Relaxed structures: amorphous Ta44Zr33Al23 oxide

A learned potential made each cell by melting and quenching, and DFT then relaxed it at 0 K.

A cell of the glass, with its volume free (Al8O69Ta14Zr11), relaxed in r2SCAN+rVV10:
102
Lattice="10.8841 0 0 0 10.8841 0 0 0 10.8841" pbc="T T T"
O 3.795 0.435 0.055
O 5.788 7.327 0.227
O 9.584 3.29 0.288
Al 4.005 7.284 0.297
Al 7.705 10.496 0.278
Ta 10.475 1.715 0.525
O 5.183 2.488 0.527
O 0.748 7.848 0.754
O 1.435 2.185 0.878
Ta 9.732 7.508 0.86
O 8.412 8.932 0.862
O 6.145 9.76 1.082
O 3.296 3.906 1.151
O 6.023 4.851 1.309
O 7.408 0.986 1.374
Al 6.824 8.111 1.387
O 0.809 4.722 1.459
Zr 5.257 0.637 1.571
O 8.135 6.666 1.686
O 3.204 7.112 1.855
Ta 4.878 3.663 2.294
O 10.017 1.877 2.374
Ta 1.815 3.51 2.424
O 3.639 1.574 2.536
Ta 1.596 7.862 2.464
O 10.378 7.657 2.803
O 1.908 9.641 2.761
O 6.027 7.453 2.862
O 5.882 2.179 2.976
Zr 7.889 2.024 3.074
O 8.32 3.923 3.269
Zr 7.401 5.718 3.378
O 4.667 10.062 3.382
O 1.449 1.648 3.542
O 3.34 4.217 3.534
O 5.68 4.715 3.83
Zr 2.891 0.244 3.855
O 0.807 3.956 4.108
O 1.346 7.024 4.23
O 7.299 9.355 4.193
O 9.028 0.743 4.268
Ta 5.581 8.615 4.323
Zr 10.62 2.086 4.395
O 8.905 6.385 4.561
Ta 10.478 7.289 4.91
O 7.144 2.005 5.103
O 3.942 7.644 5.089
O 10.032 9.271 5.111
Al 8.486 10.199 5.099
Zr 4.43 5.499 5.29
O 6.342 6.76 5.364
O 2.051 9.586 5.461
O 3.408 0.879 5.731
Al 1.184 4.414 5.788
O 0.196 0.862 5.976
O 10.017 3.288 5.982
O 4.837 3.31 6.12
O 10.82 5.671 6.099
O 5.264 9.502 6.09
O 2.658 5.25 6.254
O 7.472 4.468 6.583
Ta 0.49 9.927 6.583
Ta 6.691 2.646 6.683
Al 9.271 4.804 6.693
Ta 3.473 8.874 6.746
O 7.815 10.355 6.701
O 1.774 2.975 6.785
O 0.078 8.03 6.879
Ta 3.507 2.183 7.09
O 4.976 5.656 7.261
O 8.723 6.495 7.283
O 5.602 1.193 7.49
Ta 6.756 6.397 7.456
Zr 10.192 2.063 7.704
O 3.225 7.409 7.738
O 8.242 2.12 7.768
Ta 6.335 10.187 7.84
O 1.908 9.705 7.906
O 6.522 8.175 7.957
O 10.351 10.729 8.07
O 10.047 4.397 8.306
O 4.344 9.846 8.299
Zr 3.102 5.366 8.438
Zr 10.342 6.85 8.499
O 4.169 3.421 8.614
O 2.916 1.219 8.679
O 1.193 6.096 8.937
O 6.859 5.574 9.163
O 0.134 2.201 9.499
O 7.064 10.507 9.505
O 2.082 3.984 9.714
O 9.967 8.438 9.742
Al 10.447 10.102 9.7
Ta 2.854 10.248 9.683
O 4.15 5.822 10.147
Zr 0.186 4.371 10.174
Zr 3.42 2.552 10.357
O 3.216 8.618 10.439
O 1.101 10.555 10.369
O 9.822 6.073 10.488
Al 5.913 5.637 10.603
O 9.422 0.197 10.749

A cell of the glass, with its volume free (Al7O70Ta15Zr11), relaxed in r2SCAN+rVV10:
103
Lattice="10.9047 0 0 0 10.9047 0 0 0 10.9047" pbc="T T T"
Ta 1.512 3.148 0.125
O 8.506 10.237 0.217
O 6.874 7.748 0.339
O 10.795 3.952 0.353
Al 4.014 5.279 0.581
O 9.792 7.982 0.73
O 4.316 1.137 0.792
O 9.508 1.64 0.8
O 6.808 2.68 0.837
Zr 8.771 3.474 0.822
O 0.357 10.333 0.815
O 8.046 5.569 0.859
O 2.773 8.789 1.096
Ta 0.74 8.309 1.164
O 6.405 10.093 1.419
O 2.796 4.333 1.479
O 1.464 2.008 1.613
Al 6.64 6.421 1.558
Zr 4.304 10.225 1.702
O 5.057 5.722 1.974
O 0.774 6.753 2.19
Zr 0.879 0.362 2.66
O 8.681 3.457 2.837
O 0.928 9.12 2.902
Zr 7.703 10.733 2.955
O 2.849 10.833 3.024
O 6.977 6.999 3.149
O 9.791 10.826 3.179
O 4.558 8.941 3.331
Ta 3.44 4.394 3.417
O 5.967 0.661 3.523
O 4.416 2.876 3.578
O 2.891 6.475 3.658
Zr 4.993 7.103 4.073
Ta 1.091 7.414 4.057
O 7.782 9.229 4.14
O 10.043 7.685 4.267
O 2.041 3.803 4.457
O 0.617 0.968 4.713
O 8.475 1.422 4.692
Ta 8.515 3.429 4.682
O 8.54 5.412 4.722
Ta 8.251 7.339 4.671
O 4.727 5.186 4.771
Zr 3.431 9.812 4.846
Al 9.86 0.35 4.925
Zr 5.29 1.613 5.112
O 6.625 3.325 5.085
O 1.742 8.755 5.214
O 3.327 1.015 5.302
O 10.375 3.4 5.309
O 0.756 6.001 5.285
O 6.417 7.195 5.576
O 4.013 7.86 5.743
O 5.112 10.299 5.811
Al 1.785 1.409 5.954
Ta 0.931 4.301 6.042
Al 5.746 4.563 6.117
O 9.769 10.194 6.319
O 4.594 3.283 6.645
O 8.506 7.689 6.714
O 7.212 5.167 6.936
O 6.605 0.939 6.985
O 1.892 2.845 7.02
O 8.473 2.984 7.03
Al 3.503 6.787 6.981
O 1.464 0.247 7.233
O 2.42 5.379 7.196
O 4.909 5.841 7.542
O 0.209 7.7 7.541
Al 5.465 10.542 7.489
O 10.785 4.814 7.618
Zr 6.662 7.182 7.626
Ta 9.806 8.957 7.698
O 4.076 0.415 8.19
Zr 8.774 4.763 8.152
Ta 7.565 1.931 8.292
Zr 3.762 3.897 8.338
O 2.843 7.665 8.343
O 6.017 9.102 8.373
Zr 1.067 6.233 8.748
Ta 2.327 0.674 8.812
O 5.874 2.801 8.797
O 8.948 0.817 8.897
O 7.48 6.1 9.142
O 8.301 8.528 9.191
O 10.597 9.813 9.178
O 3.113 2.36 9.629
O 8.404 3.42 9.581
O 9.998 6.079 9.576
O 2.111 4.69 9.732
O 6.443 0.6 9.821
O 2.311 10.059 9.799
O 0.749 1.6 9.915
Ta 3.265 8.333 10.132
Ta 10.05 0.313 10.447
O 1.389 7.48 10.389
Ta 6.817 9.65 10.409
O 4.726 4.083 10.451
Ta 8.648 7.004 10.517
O 4.105 6.728 10.565
O 4.8 9.428 10.62
Ta 5.41 2.243 10.658

A cell of the glass, with its volume free (Al8O67Ta14Zr10), relaxed in r2SCAN+rVV10:
99
Lattice="10.8702 0 0 0 10.8702 0 0 0 10.8702" pbc="T T T"
Al 6.724 7.762 0.011
O 1.312 4.882 0.064
O 4.443 10.015 0.266
Zr 3.065 3.64 0.383
O 9.78 5.519 0.523
O 8.002 8.885 0.561
Zr 3.49 8.231 0.847
O 10.418 8.793 0.855
Al 8.092 5.368 1.062
O 10.595 0.458 1.21
Ta 4.485 0.718 1.199
O 5.417 7.525 1.185
O 2.05 9.681 1.324
O 6.289 1.332 1.36
O 4.486 4.233 1.564
O 2.948 1.817 1.744
Ta 0.874 1.997 1.792
O 7.613 3.886 1.819
O 2.055 6.936 1.807
Zr 0.555 5.38 1.929
Al 8.991 8.085 1.885
O 10.503 3.332 2.018
O 7.695 6.787 2.065
O 2.005 3.87 2.337
Ta 0.505 9.748 2.295
Ta 7.048 2.376 2.745
O 10.104 6.881 2.701
O 9.32 9.526 2.946
O 4.493 0.102 2.984
O 3.945 8.461 3.13
O 1.06 0.558 3.239
Zr 5.873 7.148 3.193
O 8.258 0.931 3.348
Zr 3.849 3.908 3.437
O 6.677 9.025 3.413
O 4.021 5.986 3.53
O 5.474 2.721 3.616
Ta 2.523 7.25 3.785
O 0.952 8.605 3.796
O 1.119 5.896 4.02
O 6.576 5.614 4.405
Ta 8.025 9.91 4.477
Al 9.208 1.792 4.624
O 7.988 3.044 4.572
Zr 4.797 9.891 4.612
O 10.785 2.417 4.741
Ta 10.27 6.959 4.679
O 2.711 2.601 4.781
O 8.819 8.138 4.911
O 6.437 0.019 5.072
Al 7.873 4.678 5.128
O 9.441 5.383 5.057
Zr 1.23 1.074 5.255
O 5.43 7.814 5.299
O 9.497 0.204 5.429
O 4.293 4.492 5.52
O 3.048 10.656 5.543
O 2.703 7.626 5.595
Zr 5.425 6.058 6.242
O 0.21 7.453 6.346
Ta 2.904 3.484 6.481
O 1.731 4.952 6.66
O 7.838 9.601 6.678
O 7.278 4.879 6.769
O 0.84 10.617 6.911
O 1.591 2.138 7.001
Ta 1.774 6.82 7.257
O 4.796 9.883 7.332
O 3.703 6.289 7.478
Ta 2.852 10.152 7.457
Zr 9.693 10.404 7.46
O 4.185 2.683 7.579
O 9.44 1.433 8.039
O 2.263 8.546 8.109
Ta 6.576 9.886 8.136
O 5.935 6.1 8.341
O 9.218 5.967 8.551
O 6.737 0.769 8.666
Ta 7.598 5.058 8.712
O 2.617 0.499 8.808
O 0.501 3.541 8.763
O 0.866 6.356 8.841
Zr 0.81 1.536 8.859
O 6.668 3.268 9.035
O 8.531 9.7 9.015
Al 4.958 2.887 9.11
Al 4.329 6.07 9.1
Al 8.075 2.036 9.208
O 6.215 8.571 9.401
O 10.788 10.57 9.425
O 8.905 3.738 9.548
O 4.084 4.41 9.597
Ta 10.638 4.99 9.626
O 3.557 7.169 10.132
O 4.307 2.032 10.493
O 7.232 6.01 10.487
O 8.527 1.059 10.636
Ta 9.356 10.275 10.704
O 1.272 2.159 10.793

A cell of the glass, with its volume free (Al7O70Ta15Zr11), relaxed in r2SCAN+rVV10:
103
Lattice="10.8222 0 0 0 10.8222 0 0 0 10.8222" pbc="T T T"
Ta 6.316 1.559 0.25
O 2.557 9.046 0.264
O 6.978 3.678 0.472
O 1.788 5.632 0.541
O -0.001 8.399 0.466
Al 2.911 7.219 0.716
O 1.943 0.821 0.833
Ta 5.047 4.25 0.82
O 10.628 2.893 0.856
O 4.548 0.605 1.024
O 7.521 7.078 0.967
O 6.933 10.589 1.057
Ta 6.574 8.688 1.32
O 3.288 3.519 1.368
O 8.796 4.912 1.481
O 7.958 1.88 1.654
O 3.969 5.979 1.724
Ta 9.458 7.169 1.747
Ta 1.155 9.475 1.68
O 8.549 8.982 1.905
O 5.592 2.582 2.063
Al 10.419 4.152 2.126
Al 2.341 4.871 2.078
O 2.168 7.755 2.233
Zr 8.88 0.142 2.309
O 0.018 10.82 2.346
Zr 3.45 1.651 2.421
Ta 7.535 3.573 2.466
O 6.131 5.02 2.512
O 0.036 5.946 2.452
O 1.196 3.661 2.815
O 5.607 8.068 2.774
O 2.672 10.134 2.805
O 10.79 8.377 3.008
Al 5.127 6.395 3.088
O 9.294 3.453 3.335
O 8.542 6.839 3.437
O 2.329 5.597 3.723
Ta 1.246 7.141 3.912
O 4.434 0.659 4.035
O 1.996 1.383 4.096
O 3.809 3.118 4.122
O 8.565 0.272 4.175
O 7.144 2.912 4.33
Ta 2.793 10.549 4.655
Zr 1.865 3.459 4.768
O 4.774 6.236 4.788
O 2.167 8.527 4.957
Zr 5.388 2.181 5.147
Al 8.958 3.095 5.063
O 10.753 2.765 5.286
O 0.101 6.634 5.3
Zr 8.935 6.919 5.343
O 8.647 4.764 5.688
Al 8.214 0.034 5.912
O 6.366 0.491 5.918
O 8.253 8.93 5.881
O 2.459 4.834 6.113
O 3.953 9.995 6.145
O 5.441 3.952 6.223
O 1.412 10.678 6.153
O 8.793 1.847 6.357
Ta 4.138 5.541 6.389
Ta 0.133 1.371 6.636
O 7.326 6.751 6.576
O 1.86 2.359 6.763
O 9.815 10.636 7
Zr 7.158 4.822 7.093
O 4.46 1.621 7.151
Zr 2.377 8.893 7.164
O 3.44 7.161 7.25
Ta 5.362 10.665 7.539
O 5.81 8.685 7.591
O 9.517 7.373 7.65
Ta 7.79 8.427 7.755
O 7.404 10.446 7.836
O 5.427 5.735 7.867
Al 3.114 2.469 8.012
O 3.342 4.209 8.421
O 10.673 1.727 8.505
O 3.713 9.605 8.538
O 0.805 6.295 8.629
O 0.981 8.969 8.614
O 8.073 4.431 8.742
Zr 9.064 0.412 8.937
Zr 5.048 7.352 9.022
O 7.182 7.187 9.151
O 2.485 1.377 9.28
Ta 10.473 7.78 9.275
O 8.986 9.143 9.281
O 5.39 0.389 9.425
Ta 2.021 5.183 9.448
O 1.117 3.601 9.677
O 7.686 1.56 9.777
O 3.298 6.742 9.869
O 4.961 2.812 10.339
Zr 3.48 10.701 10.302
Zr 7.776 5.451 10.396
Ta 0.704 1.832 10.476
O 5.627 5.632 10.473
O 9.619 6.49 10.548
O 10.228 0.423 10.603
O 5.299 8.547 10.766

A cell of the glass, with its volume free (Al8O69Ta14Zr11), relaxed in r2SCAN+rVV10:
102
Lattice="10.8968 0 0 0 10.8968 0 0 0 10.8968" pbc="T T T"
O 4.062 0.561 0.152
O 6.389 1.334 0.161
Ta 9.044 5.969 0.209
Ta 8.154 0.546 0.334
O 1.295 7.516 0.291
O 4.884 8.828 0.345
Ta 3.354 7.519 0.428
O 1.189 4.516 0.721
Ta 1.043 0.586 0.822
Ta 5.9 6.001 1.093
O 6.124 4.209 1.33
O 9.35 4.475 1.266
O 9.453 7.397 1.453
O 8.033 9.819 1.453
O 0.097 10.086 1.545
Al 0.005 3.816 1.71
Zr 4.269 10.349 1.847
O 2.777 8.704 1.883
O 8.242 1.493 1.955
O 0.232 2.075 1.986
Zr 0.583 8.203 2.027
O 4.339 6.609 2.137
Zr 6.501 2.434 2.295
O 2.334 0.35 2.356
O 6.924 6.878 2.571
O 5.154 1.102 2.678
Ta 8.021 8.462 2.72
O 5.936 9.344 2.856
O 0.936 6.615 3.184
O 0.3 4.054 3.415
O 9.844 8.708 3.453
Al 0.216 2.289 3.785
O 7 3.335 3.928
O 4.208 4.503 4.031
Zr 4.745 6.353 4.211
O 3.932 10.205 4.214
O 2.092 2.197 4.259
O 9.215 5.701 4.262
Ta 2.267 0.218 4.497
O 0.264 0.619 4.503
Ta 0.157 5.619 4.587
O 7.643 8.937 4.584
O 1.399 9.327 4.673
Ta 5.844 9.741 4.749
O 9.563 2.562 4.807
Al 3.075 3.561 4.885
Al 10.513 9.014 5.013
O 3.136 6.975 5.096
Zr 8.043 4.265 5.248
O 6.521 5.884 5.192
O 1.744 4.582 5.533
O 6.066 0.478 5.628
O 0.211 7.4 5.589
O 5.353 8.194 5.641
Al 1.928 7.943 5.788
O 3.948 2.536 6.127
Zr 10.093 1.244 6.227
O 9.737 10.027 6.202
O 10.277 4.706 6.328
O 2.468 0.317 6.437
Al 5.567 1.859 6.552
O 6.711 3.172 6.562
Zr 6.972 7.208 6.753
O 0.823 2.305 6.916
Al 2.61 2.055 7.247
Al 1 4.236 7.153
O 7.771 5.136 7.271
O 1.984 8.556 7.426
O 8.972 7.441 7.495
O 7.193 9.181 7.506
O 9.062 2.596 7.565
O 0.899 6.086 7.756
O 2.475 3.707 8.068
Zr 9.637 5.61 8.051
Zr 9.146 9.457 8.145
O 10.248 0.461 8.242
O 6.009 1.608 8.294
O 5.916 7.12 8.365
Ta 7.312 3.416 8.456
O 4.747 9.951 8.501
Zr 2.814 10.164 8.53
O 3.4 1.316 8.631
O 0.073 3.948 8.862
O 10.789 8.737 9.042
Ta 1.242 7.407 9.085
Ta 10.209 2.085 9.221
Zr 6.081 8.833 9.324
O 5.862 3.666 9.568
O 8.429 4.769 9.557
O 2.962 8.343 9.6
O 2.421 5.889 9.834
O 7.879 10 9.791
Ta 4.821 1.887 9.904
O 8.374 2.227 9.863
O 10.372 6.416 9.871
Ta 2.034 4.034 10.008
O 1.733 10.592 10.221
O 1.014 2.193 10.267
O 3.6 3.217 10.632
O 4.703 6.295 10.601
O 10.034 0.792 10.791
O 7.315 6.783 10.876

A cell of the glass, with its volume free (Al7O70Ta15Zr11), relaxed in r2SCAN+rVV10:
103
Lattice="11.0613 0 0 0 11.0613 0 0 0 11.0613" pbc="T T T"
O 2.19 0.077 0.145
O 0.81 3.897 0.147
Ta 5.518 6.199 0.076
Zr 7.474 10.965 0.13
Al 7.855 4.787 0.184
O 7.495 6.53 0.439
O 6.963 1.762 0.767
O 5.477 8.059 0.782
O 10.481 1.954 0.912
O 6.238 4.303 0.89
Ta 5.245 2.423 1.015
O 9.275 10.839 1.098
Al 7.266 8.157 1.298
Ta 10.258 3.959 1.541
O 9.123 7.946 1.707
O 3.464 9.331 1.782
O 4.376 0.922 1.863
O 2.036 2.014 1.953
O 8.489 4.573 1.952
O 4.909 6.065 2.036
O 6.947 9.8 2.129
Ta 2.717 10.959 2.06
O 0.042 5.496 2.245
Ta 10.031 0.788 2.444
O 0.7 10.635 2.352
O 4.651 3.496 2.491
Zr 4.628 7.986 2.726
Zr 6.519 4.984 3.013
O 7.03 7.164 2.955
O 10.256 2.779 3.148
O 2.381 4.876 3.093
O 8.315 0.988 3.339
Ta 2.869 3.132 3.258
O 2.753 7.435 3.326
O 0.014 7.996 3.418
Ta 1.21 6.442 3.47
Ta 8.947 7.801 3.64
O 9.449 9.816 3.65
Al 7.667 10.403 3.64
O 7.192 3.241 3.874
Al 0.188 9.825 3.895
O 2.759 10.736 4.089
O 9.04 6.024 4.233
O 10.855 0.62 4.331
O 1.487 2.929 4.622
O 4.693 9.021 4.598
O 3.971 2.571 4.717
O 7.545 8.832 4.677
O 5.484 5.02 4.787
O 6.653 0.079 5.003
Ta 7.348 1.899 5.136
Ta 10.871 2.379 5.119
O 0.768 6.143 5.266
O 0.904 9.522 5.482
O 10.117 4.055 5.602
O 9.763 7.826 5.818
Ta 2.938 9.787 5.806
Ta 6.108 9.117 5.95
Ta 4.535 3.871 5.984
O 8.98 1.778 6.124
Ta 9.715 5.83 6.103
O 3.051 5.084 6.197
O 6.19 2.703 6.33
O 2.868 7.997 6.298
O 5.935 7.408 6.577
Al 10.781 8.982 6.712
O 0.517 1.768 6.819
O 8.149 5.578 7.035
O 4.595 9.968 6.961
Zr 1.831 6.412 7.069
O 3.511 2.638 7.316
O 9.797 10.318 7.274
O 2.301 10.915 7.355
Al 2.112 1.612 7.586
O 10.892 5.854 7.63
O 6.946 9.587 7.695
O 5.012 4.647 7.815
Zr 6.462 5.974 8.036
O 0.849 8.412 7.952
Zr 9.882 1.287 8.129
Al 8.522 9.764 8.391
O 10.124 3.133 8.639
O 1.958 5.227 8.78
O 9.249 8.268 8.912
Zr 5.134 9.322 9.036
O 1.907 2.512 9.15
Zr 3.501 3.907 9.087
O 8.479 0.243 9.324
O 0.322 0.549 9.366
O 5.675 7.348 9.375
Zr 1.441 9.778 9.352
Zr 11.02 4.714 9.476
O 3.245 9.071 9.464
O 6.875 5.046 9.734
O 5.705 10.71 10.222
O 4.039 5.374 10.412
O 10.394 6.372 10.463
O 4.216 2.635 10.56
O 9.392 4.097 10.822
Ta 9.693 8.045 10.752
O 0.19 9.028 10.764
O 7.86 8.975 10.821
Zr 1.16 1.795 10.892
